Relaxed point defects in Zr5Si4 (P41212)

Each is one defect in a periodic cell, named by the atoms that it adds and removes. Nearby atoms may have rearranged, and its site needn't be the most stable one. Unless it was free, the lattice is the bulk crystal's, which may come from another functional.

One interstitial He atom (HeSi32Zr40), relaxed in r2SCAN with the lattice free:
73
Lattice="7.1342 -7.1343 0.0002 7.1201 -0.0137 -13.1119 14.2498 14.2506 -26.2036" pbc="T T T"
Zr 24.925 9.643 -37.658
Zr 21.367 13.204 -37.713
Zr 25.988 7.111 -35.576
Si 20.984 12.092 -35.248
Si 23.874 9.208 -35.108
Si 24.555 5.674 -33.583
Si 19.901 10.277 -31.994
Si 22.818 6.042 -31.839
Zr 21.356 8.136 -31.165
Zr 17.8 11.708 -31.112
Si 23.475 2.467 -30.417
Si 19.234 6.733 -30.298
Zr 21.372 4.606 -29.965
Zr 19.057 9.419 -29.496
Zr 16.769 10.675 -27.879
Zr 20.34 7.119 -27.827
Si 15.3 12.792 -27.152
Si 18.199 8.575 -26.997
Zr 20.306 3.561 -26.683
Zr 15.489 8.37 -26.222
Zr 17.831 6.063 -25.729
Si 15.668 11.055 -25.408
Si 19.906 1.041 -25.269
Zr 17.791 2.516 -24.563
Zr 14.244 6.089 -24.569
Si 19.268 4.602 -23.882
Si 16.384 7.492 -23.743
Zr 14.231 9.622 -23.415
Zr 16.549 4.801 -22.933
Zr 18.852 -0.012 -22.483
Si 13.861 4.975 -22.125
Si 16.744 2.083 -22.008
Zr 15.273 7.108 -21.278
Zr 11.699 10.685 -21.333
Si 13.172 8.566 -20.613
Si 17.431 -1.45 -20.504
Zr 15.284 3.534 -20.14
Zr 12.974 5.861 -19.665
Zr 10.65 8.157 -19.195
Si 15.675 -1.108 -18.863
Si 12.793 3.19 -18.861
Zr 14.239 1.051 -18.104
Zr 10.651 4.614 -17.996
Si 12.071 -0.374 -17.221
Zr 14.218 -2.636 -16.985
He 14.832 -0.615 -16.388
Zr 11.931 2.295 -16.394
Zr 9.728 7.141 -15.803
Si 14.601 2.154 -15.567
Si 11.738 5.014 -15.44
Zr 9.611 3.575 -14.791
Zr 13.176 -0.015 -14.683
Si 11.036 1.433 -13.927
Si 8.202 5.685 -13.92
Zr 13.204 -3.559 -13.593
Zr 8.365 1.252 -13.123
Zr 10.692 -1.058 -12.648
Si 8.542 3.928 -12.282
Si 12.795 -6.08 -12.176
Si 12.143 -2.519 -10.78
Si 9.251 0.365 -10.662
Zr 7.104 2.507 -10.304
Zr 9.425 -2.323 -9.855
Zr 8.137 -0.019 -8.218
Zr 4.576 3.569 -8.225
Si 6.05 1.454 -7.518
Zr 8.163 -3.605 -7.058
Zr 5.856 -1.263 -6.566
Zr 3.53 1.054 -6.105
Si 9.225 -4.632 -4.236
Zr 2.486 -0.013 -2.822
Si 7.492 -5.008 -2.49
Si 4.625 -2.115 -2.37

One interstitial H atom (HSi32Zr40), relaxed in r2SCAN with the lattice free:
73
Lattice="7.1353 -7.1353 0 7.1279 -0.0074 -13.082 14.2583 14.2583 -26.1547" pbc="T T T"
Zr 24.959 9.641 -37.592
Zr 21.405 13.217 -37.614
Zr 26.021 7.117 -35.513
Si 21.025 12.105 -35.161
Si 23.909 9.215 -35.035
Si 24.594 5.68 -33.532
Si 22.855 6.036 -31.854
Si 19.964 10.308 -31.893
Zr 21.388 8.113 -31.058
Zr 17.827 11.729 -31.048
Si 23.493 2.5 -30.388
Si 19.195 6.762 -30.27
Zr 21.416 4.643 -29.923
H 21.815 6.698 -29.438
Zr 19.082 9.431 -29.438
Zr 20.4 7.126 -27.817
Zr 16.784 10.686 -27.828
Si 18.206 8.55 -26.983
Si 15.342 12.793 -27.022
Zr 20.353 3.569 -26.641
Zr 15.519 8.379 -26.173
Zr 17.848 6.066 -25.705
Si 15.698 11.054 -25.343
Si 19.943 1.045 -25.231
Zr 14.272 6.086 -24.557
Zr 17.828 2.517 -24.517
Si 19.299 4.605 -23.84
Si 16.409 7.489 -23.714
Zr 14.261 9.628 -23.363
Zr 16.581 4.803 -22.906
Zr 18.895 -0.006 -22.425
Si 13.896 4.97 -22.098
Si 16.78 2.088 -21.963
Zr 15.296 7.108 -21.261
Zr 11.738 10.69 -21.283
Si 13.214 8.575 -20.554
Si 17.458 -1.445 -20.438
Zr 15.322 3.532 -20.105
Zr 13.008 5.864 -19.629
Zr 10.675 8.191 -19.174
Si 12.838 3.183 -18.823
Si 15.723 -1.071 -18.696
Zr 14.255 1.016 -18.017
Zr 10.699 4.585 -17.973
Si 16.365 -4.644 -17.298
Si 12.116 -0.38 -17.159
Zr 14.269 -2.511 -16.832
Zr 11.951 2.304 -16.36
Zr 9.63 7.121 -15.889
Si 14.635 2.139 -15.562
Si 11.764 5.026 -15.423
Zr 13.239 0 -14.704
Zr 9.67 3.557 -14.747
Si 8.191 5.668 -14.025
Si 11.073 1.417 -13.898
Zr 13.2 -3.555 -13.547
Zr 8.391 1.247 -13.092
Zr 10.723 -1.067 -12.616
Si 8.565 3.932 -12.283
Si 12.816 -6.094 -12.167
Si 12.167 -2.524 -10.758
Si 9.285 0.359 -10.623
Zr 7.126 2.495 -10.296
Zr 9.452 -2.325 -9.815
Zr 8.169 -0.017 -8.164
Zr 4.603 3.562 -8.204
Si 6.075 1.448 -7.49
Zr 8.19 -3.593 -7.016
Zr 5.877 -1.264 -6.548
Zr 3.551 1.037 -6.08
Zr 2.476 -0.025 -2.798
Si 7.493 -4.94 -2.451
Si 4.62 -2.102 -2.333

One interstitial F atom (FSi32Zr40), relaxed in r2SCAN with the lattice free:
73
Lattice="-7.1308 -7.1308 0 0.0216 7.1091 -13.1355 14.3212 14.2019 -26.3036" pbc="T T T"
Si 12.226 18.808 -37.103
Si 6.831 12.05 -35.371
Si 9.7 16.308 -35.231
Zr 11.804 17.755 -34.559
Zr 8.232 14.189 -34.512
Zr 5.958 12.938 -32.911
Zr 10.765 15.251 -32.408
Si 5.797 10.243 -32.099
Si 8.673 13.141 -31.96
Zr 7.249 11.661 -30.122
Zr 4.901 9.354 -29.615
Zr 9.69 14.143 -29.169
Si 7.609 9.155 -28.834
Zr 9.744 10.618 -28.003
Zr 13.313 14.174 -27.956
Si 8.24 12.726 -27.268
Si 3.965 8.367 -27.181
Zr 6.226 10.614 -26.939
Zr 1.314 8.326 -26.315
F 4.161 11.173 -26.315
Zr 10.758 13.102 -25.853
Si 8.616 10.996 -25.531
Si 5.724 8.147 -25.409
Zr 3.624 9.658 -24.68
Zr 7.175 13.144 -24.695
Si 2.183 7.448 -23.857
Si 5.066 11.763 -23.76
Zr 7.151 9.618 -23.517
Zr 9.487 11.897 -23.042
Zr 4.664 7.106 -22.572
Si -0.312 4.956 -22.172
Si 2.56 9.201 -22.104
Zr 1.089 7.087 -21.364
Zr 4.63 10.666 -21.346
Si 6.126 8.55 -20.688
Si 3.25 5.661 -20.587
Zr 8.232 10.645 -20.217
Zr -1.205 5.84 -19.72
Zr 3.611 8.135 -19.278
Si -1.373 3.153 -18.908
Si 1.516 6.029 -18.807
Zr 3.632 4.533 -18.149
Zr 7.184 8.123 -18.131
Si 2.167 2.463 -17.391
Si 5.052 6.722 -17.323
Zr 0.072 4.567 -16.923
Zr -2.267 2.259 -16.453
Zr 2.584 7.055 -15.978
Si 4.729 4.969 -15.735
Si 0.414 2.086 -15.638
Zr 2.624 3.528 -14.815
Zr 6.11 7.078 -14.8
Si 1.113 5.628 -14.086
Si -3.168 1.388 -13.964
Zr -1.063 3.53 -13.642
Zr -5.849 1.223 -13.163
Zr 3.58 6.129 -12.556
Si 1.333 3.868 -12.314
Si -1.439 1.012 -12.227
Zr -3.547 2.517 -11.492
Zr 0.01 6.086 -11.539
Si -5.01 0.381 -10.661
Zr -0.021 2.463 -10.326
Zr 2.32 4.804 -9.88
Zr -2.504 0.021 -9.373
Si -1.024 1.445 -7.534
Si -3.921 -1.431 -7.396
Zr 1.086 3.538 -7.087
Zr 0.024 1.004 -4.983
Zr -3.54 -2.554 -4.936
Si -4.988 -4.658 -4.264
Si -2.115 -0.396 -4.124
Si -2.488 -2.132 -2.392

One interstitial N atom (NSi32Zr40), relaxed in r2SCAN with the lattice free:
73
Lattice="-7.1094 -7.1116 0.0076 7.1151 -0.0197 13.1232 -14.2791 14.3113 -26.2412" pbc="T T T"
Zr -17.858 9.721 -24.568
Zr -14.281 13.259 -24.624
Si -19.304 7.593 -23.726
Si -15.323 8.637 -20.621
Si -18.196 5.762 -20.48
Zr -13.212 10.732 -20.152
Zr -14.273 8.2 -18.066
Zr -10.708 11.752 -18.025
Si -12.152 9.662 -17.343
Si -16.397 6.772 -17.205
Zr -14.226 4.654 -16.844
Zr -9.455 9.443 -16.384
Zr -11.821 7.184 -15.979
Si -9.663 12.166 -15.461
Si -13.244 5.707 -14.065
Si -10.363 8.611 -13.912
Zr -8.217 10.71 -13.596
Zr -13.009 1.284 -13.111
Zr -10.718 6.125 -12.538
Si -12.842 3.966 -12.294
Si -8.622 8.201 -12.144
Zr -7.128 6.111 -11.465
Zr -10.699 2.551 -11.434
Si -9.255 4.648 -10.697
Si -12.117 0.409 -10.64
Zr -7.161 9.656 -10.305
Zr -11.975 4.85 -9.812
Zr -9.659 7.181 -9.351
Si -7.512 5.009 -9.004
Si -11.752 2.133 -8.884
Zr -9.673 3.597 -8.187
Zr -6.115 7.139 -8.178
Si -8.184 1.481 -7.488
Si -11.059 -1.388 -7.392
Zr -6.085 3.569 -7.017
Zr -8.399 5.897 -6.549
Zr -3.598 8.206 -6.107
Si -8.564 3.21 -5.721
Si -5.694 6.093 -5.626
Zr -3.591 4.586 -4.973
Zr -7.132 1.056 -4.928
Si -5.025 2.515 -4.182
Si -9.29 -0.329 -4.13
Zr -7.014 -2.537 -3.805
Zr -2.307 2.244 -3.32
Zr -4.62 -0.001 -2.797
Si -2.336 4.865 -2.711
Si -6.757 2.127 -2.437
Zr -4.478 3.668 -1.62
Zr -1.168 7.014 -1.563
N -2.652 5.207 -1.025
Si -6.077 -1.444 -0.924
Si -3.202 1.44 -0.802
Zr -1.135 3.619 -0.5
Zr -5.872 -5.867 0.005
Zr -3.571 -1.05 0.48
Si -5.717 -3.184 0.815
Si -1.478 1.046 0.951
Si -2.114 -2.508 2.35
Zr -0.036 2.505 2.827
Zr -4.83 -2.302 3.284
Zr -2.508 0.019 3.749
Si -0.379 -2.142 4.092
Si -4.629 -5.003 4.242
Zr -2.533 -3.555 4.904
Zr 1.018 -0.012 4.958
Zr -1.259 -1.258 6.563
Zr 3.542 1.042 7.036
Si -1.419 -3.954 7.354
Si 1.472 -1.043 7.5
Si 0.386 -5.034 10.646
Zr 2.52 -3.587 11.466
Zr 6.064 -0.026 11.51

One interstitial C atom (CSi32Zr40), relaxed in r2SCAN with the lattice free:
73
Lattice="-7.1131 -7.1118 -0.0101 7.0891 0.0054 -13.1375 14.2176 -14.2521 -26.2479" pbc="T T T"
Zr 14.07 -18.806 -36.657
Zr 16.485 -16.476 -36.156
Zr 18.804 -14.233 -35.624
Zr 12.959 -15.499 -32.827
Zr 10.656 -20.319 -32.349
Si 12.808 -18.181 -32.022
Si 15.672 -15.313 -31.885
Zr 10.668 -16.78 -31.154
Zr 14.207 -13.209 -31.204
Si 16.317 -11.752 -30.47
Si 12.13 -14.664 -30.307
Si 14.58 -12.116 -28.733
Si 11.723 -16.372 -28.586
Zr 9.62 -17.813 -27.926
Zr 13.181 -14.247 -27.86
Si 8.134 -15.692 -27.206
Si 11.009 -12.82 -27.066
Zr 13.134 -10.675 -26.743
Zr 8.342 -20.109 -26.276
Zr 10.656 -15.3 -25.777
Si 8.495 -17.414 -25.476
Si 12.731 -13.212 -25.323
Zr 7.078 -15.248 -24.647
Zr 10.64 -11.69 -24.604
Si 12.065 -9.578 -23.895
Si 9.212 -13.828 -23.792
Zr 7.047 -11.716 -23.445
Zr 9.383 -9.392 -22.962
Zr 11.636 -7.059 -22.463
Si 6.706 -16.34 -22.174
Si 9.597 -12.122 -22.048
Zr 4.582 -17.805 -21.355
Zr 8.157 -14.248 -21.305
Si 6.095 -12.78 -20.625
Si 10.299 -8.6 -20.468
Zr 8.163 -10.679 -20.174
Zr 5.844 -8.367 -19.701
Zr 3.583 -13.231 -19.069
Si 5.686 -11.048 -18.873
Si 8.566 -8.181 -18.721
Zr 7.088 -6.079 -18.05
Zr 3.537 -9.641 -18.029
Si 9.21 -4.624 -17.265
Si 4.963 -7.496 -17.234
Zr 7.113 -9.632 -16.881
Zr 4.821 -11.931 -16.384
Zr 2.499 -14.267 -15.916
Si 7.469 -4.988 -15.58
Si 4.592 -9.218 -15.473
Zr 2.517 -10.684 -14.766
Zr 6.07 -7.115 -14.759
Si 1.028 -8.571 -14.075
Si 3.899 -5.705 -13.994
Zr 6.046 -3.544 -13.599
Zr 1.24 -12.98 -13.124
Zr 3.55 -8.18 -12.685
Si 1.41 -10.295 -12.302
Si 5.646 -6.058 -12.21
Zr 3.537 -4.553 -11.585
Zr -0.032 -8.149 -11.517
Si 4.981 -2.502 -10.763
Si 2.116 -6.76 -10.744
Si 2.291 -4.845 -9.332
Si -0.392 -9.226 -9.018
Zr -2.666 -10.794 -8.202
Zr 1.153 -7.003 -8.135
C 2.734 -5.29 -7.642
Si -1.057 -5.668 -7.508
Si 3.18 -1.439 -7.384
Zr 1.118 -3.636 -7.099
Zr 0.022 -2.517 -3.746
Zr -2.296 -4.814 -3.297
Zr -4.62 -7.138 -2.828

One interstitial O atom (OSi32Zr40), relaxed in r2SCAN with the lattice free:
73
Lattice="-7.1314 -7.1314 0 0.0179 7.1135 -13.1362 14.3112 14.2143 -26.2988" pbc="T T T"
Si 12.231 18.879 -36.868
Si 6.841 12.076 -35.284
Si 9.709 16.328 -35.238
Zr 8.241 14.216 -34.49
Zr 11.774 17.787 -34.47
Zr 10.756 15.264 -32.404
Si 5.769 10.276 -32.031
Si 8.659 13.153 -31.928
Zr 7.204 11.692 -30.049
Zr 4.873 9.382 -29.576
Zr 9.723 14.175 -29.104
Si 7.563 9.212 -28.754
Zr 9.827 10.651 -27.868
Zr 13.261 14.208 -27.936
Si 8.251 12.738 -27.218
Si 3.97 8.492 -27.087
Zr 6.068 10.643 -26.771
Zr 1.289 8.334 -26.289
Zr 10.748 13.123 -25.733
Si 5.7 8.119 -25.357
Si 8.439 10.977 -25.43
Zr 7.154 13.203 -24.663
Zr 3.596 9.631 -24.621
Si 5.052 11.713 -23.925
Si 2.154 7.48 -23.801
Zr 7.116 9.569 -23.443
Zr 9.466 11.919 -23.003
Zr 4.645 7.132 -22.501
Si -0.346 4.961 -22.192
Si 2.528 9.214 -22.055
Zr 4.628 10.665 -21.383
Zr 1.06 7.099 -21.341
Si 6.122 8.558 -20.655
Si 3.228 5.684 -20.52
Zr 8.233 10.651 -20.215
Zr 5.92 5.849 -19.707
Zr -1.213 5.85 -19.735
Zr 3.589 8.164 -19.227
Si -1.377 3.159 -18.922
Si 1.496 6.053 -18.786
Zr 3.603 4.559 -18.059
Zr 7.168 8.122 -18.101
Si 2.152 2.458 -17.386
Si 5.03 6.716 -17.25
Zr 0.07 4.575 -16.941
Zr -2.274 2.265 -16.438
Zr 2.507 7.046 -15.998
Si 0.418 2.085 -15.64
Si 4.652 4.982 -15.517
Zr 2.569 3.526 -14.82
Zr 6.142 7.084 -14.779
Si 1.057 5.63 -14.085
Si -3.217 1.238 -14.011
Zr -1.071 3.547 -13.709
Zr -5.86 1.233 -13.139
O -3.027 4.066 -13.139
Zr 3.581 5.999 -12.67
Si 1.43 3.901 -12.354
Si -1.455 1.05 -12.223
Zr -3.542 2.627 -11.574
Zr 0.015 6.06 -11.506
Si -4.981 0.362 -10.688
Zr -0.018 2.522 -10.338
Zr 2.32 4.803 -9.866
Zr -2.501 0.004 -9.393
Si -1.04 1.458 -7.514
Si -3.918 -1.431 -7.41
Zr 1.071 3.555 -7.037
Zr -3.537 -2.558 -4.971
Zr 0.022 1.04 -4.952
Si -4.997 -4.623 -4.203
Si -2.117 -0.36 -4.158
Si -2.445 -2.101 -2.574

One interstitial S atom (SSi32Zr40), relaxed in r2SCAN with the lattice free:
73
Lattice="-7.0999 -7.0911 0.0038 -0.0006 -7.0834 -13.1524 14.3145 -14.2827 -26.241" pbc="T T T"
Zr 7.131 -25.931 -36.615
Zr 9.469 -23.624 -36.156
Zr 11.784 -21.346 -35.67
Zr 10.767 -20.326 -32.337
Si 12.865 -18.201 -32.036
Si 8.672 -22.427 -31.881
Zr 3.659 -23.888 -31.162
Zr 7.217 -20.327 -31.228
Si 9.321 -18.891 -30.462
Si 5.194 -21.825 -30.261
Si 7.588 -19.268 -28.728
Si 11.826 -16.422 -28.576
Zr 9.723 -17.846 -27.915
Zr 6.179 -21.389 -27.819
Si 8.194 -15.73 -27.238
Si 4.004 -19.944 -27.054
Zr 6.105 -17.8 -26.766
Zr 8.448 -20.142 -26.256
Zr 10.731 -15.34 -25.773
Si 8.58 -17.444 -25.467
Si 5.716 -20.325 -25.292
Zr 7.142 -15.249 -24.719
Zr 3.587 -18.806 -24.62
Si 5.008 -16.697 -23.962
Si 9.274 -13.869 -23.813
Zr -0.003 -18.807 -23.467
Zr 2.322 -16.5 -22.989
Zr 4.587 -14.169 -22.522
Si 6.684 -16.229 -22.295
Si 9.641 -12.129 -22.093
Zr 4.639 -17.792 -21.378
Zr 8.231 -14.243 -21.31
Si 6.119 -12.787 -20.638
Si 3.231 -15.678 -20.505
Zr 1.126 -17.797 -20.183
Zr -1.22 -15.462 -19.721
Zr 5.94 -15.515 -19.7
S 2.149 -11.778 -19.201
Zr 3.861 -13.438 -19.017
Si 5.774 -11.075 -18.879
Si 1.512 -15.335 -18.746
Zr -3.569 -16.844 -18.091
Zr 0.092 -13.12 -18.141
Si -2.084 -14.608 -17.264
Si 2.297 -11.944 -16.975
Zr 7.189 -9.675 -16.865
Zr 4.943 -11.989 -16.363
Zr 2.63 -14.387 -15.884
Si 0.361 -12.076 -15.566
Si 4.647 -9.26 -15.52
Zr -1.002 -14.236 -14.767
Zr 2.579 -10.686 -14.715
Si 1.061 -8.573 -14.082
Si -3.17 -12.791 -13.993
Zr -1.048 -10.651 -13.604
Zr 1.292 -12.996 -13.134
Zr 3.572 -8.174 -12.68
Si 1.432 -10.304 -12.295
Si -1.445 -13.165 -12.206
Zr -3.576 -11.656 -11.553
Zr -0.006 -8.136 -11.521
Si -2.112 -9.6 -10.787
Si 2.124 -6.745 -10.714
Si -4.683 -12.025 -9.13
Si -0.362 -9.241 -9.03
Zr -2.537 -10.704 -8.216
Zr 1.1 -7.091 -8.165
Si -1.087 -5.64 -7.58
Zr -6.323 -10.414 -7.368
Si -3.915 -8.489 -7.426
Zr 0.007 -2.493 -3.717
Zr -2.274 -4.828 -3.306
Zr -4.58 -7.155 -2.824

One interstitial B atom (BSi32Zr40), relaxed in r2SCAN with the lattice free:
73
Lattice="-7.1161 -7.1124 -0.0093 7.0757 0.0235 -13.1578 14.1875 -14.214 -26.2704" pbc="T T T"
Zr 14.017 -18.748 -36.71
Zr 16.44 -16.418 -36.198
Zr 18.759 -14.172 -35.67
Zr 12.926 -15.459 -32.857
Zr 10.616 -20.273 -32.378
Si 12.771 -18.138 -32.056
Si 15.636 -15.278 -31.926
Zr 10.632 -16.734 -31.188
Zr 14.181 -13.168 -31.238
Si 16.29 -11.713 -30.495
Si 12.121 -14.64 -30.319
Si 14.552 -12.079 -28.764
Si 11.694 -16.338 -28.613
Zr 9.586 -17.772 -27.957
Zr 13.152 -14.212 -27.879
Si 8.098 -15.653 -27.235
Si 10.98 -12.78 -27.089
Zr 13.1 -10.633 -26.783
Zr 8.306 -20.069 -26.309
Zr 10.621 -15.261 -25.796
Si 8.455 -17.374 -25.505
Si 12.699 -13.17 -25.348
Zr 7.04 -15.205 -24.671
Zr 10.61 -11.647 -24.628
Si 12.032 -9.528 -23.911
Si 9.178 -13.789 -23.816
Zr 7.024 -11.678 -23.488
Zr 9.353 -9.356 -22.989
Zr 11.544 -6.976 -22.441
Si 6.675 -16.307 -22.195
Si 9.566 -12.086 -22.078
Zr 4.548 -17.769 -21.37
Zr 8.126 -14.211 -21.322
Si 6.051 -12.755 -20.621
Si 10.27 -8.552 -20.48
Zr 8.137 -10.655 -20.197
Zr 5.817 -8.342 -19.728
Zr 3.607 -13.249 -18.981
Si 5.674 -11.024 -18.886
Si 8.538 -8.168 -18.747
Zr 3.516 -9.629 -18.064
Zr 7.084 -6.048 -18.089
Si 4.949 -7.473 -17.264
Si 9.199 -4.607 -17.266
Zr 7.099 -9.616 -16.898
Zr 4.809 -11.909 -16.388
Zr 2.486 -14.247 -15.912
Si 7.456 -4.972 -15.598
Si 4.573 -9.199 -15.5
Zr 2.503 -10.664 -14.774
Zr 6.056 -7.097 -14.782
Si 1.015 -8.552 -14.093
Si 3.882 -5.686 -14.022
Zr 6.036 -3.527 -13.625
Zr 1.221 -12.96 -13.134
Zr 3.536 -8.154 -12.696
Si 1.393 -10.273 -12.316
Si 5.63 -6.032 -12.235
Zr 3.514 -4.529 -11.62
Zr -0.052 -8.129 -11.535
Si 2.091 -6.743 -10.771
Si 4.963 -2.486 -10.789
Si 2.268 -4.825 -9.372
Si -0.409 -9.217 -9.033
Zr -2.645 -10.759 -8.219
Zr 1.108 -7.022 -8.165
B 2.787 -5.333 -7.633
Si -1.079 -5.658 -7.52
Si 3.174 -1.419 -7.402
Zr 1.085 -3.61 -7.134
Zr 0.028 -2.524 -3.753
Zr -2.297 -4.813 -3.304
Zr -4.616 -7.139 -2.831
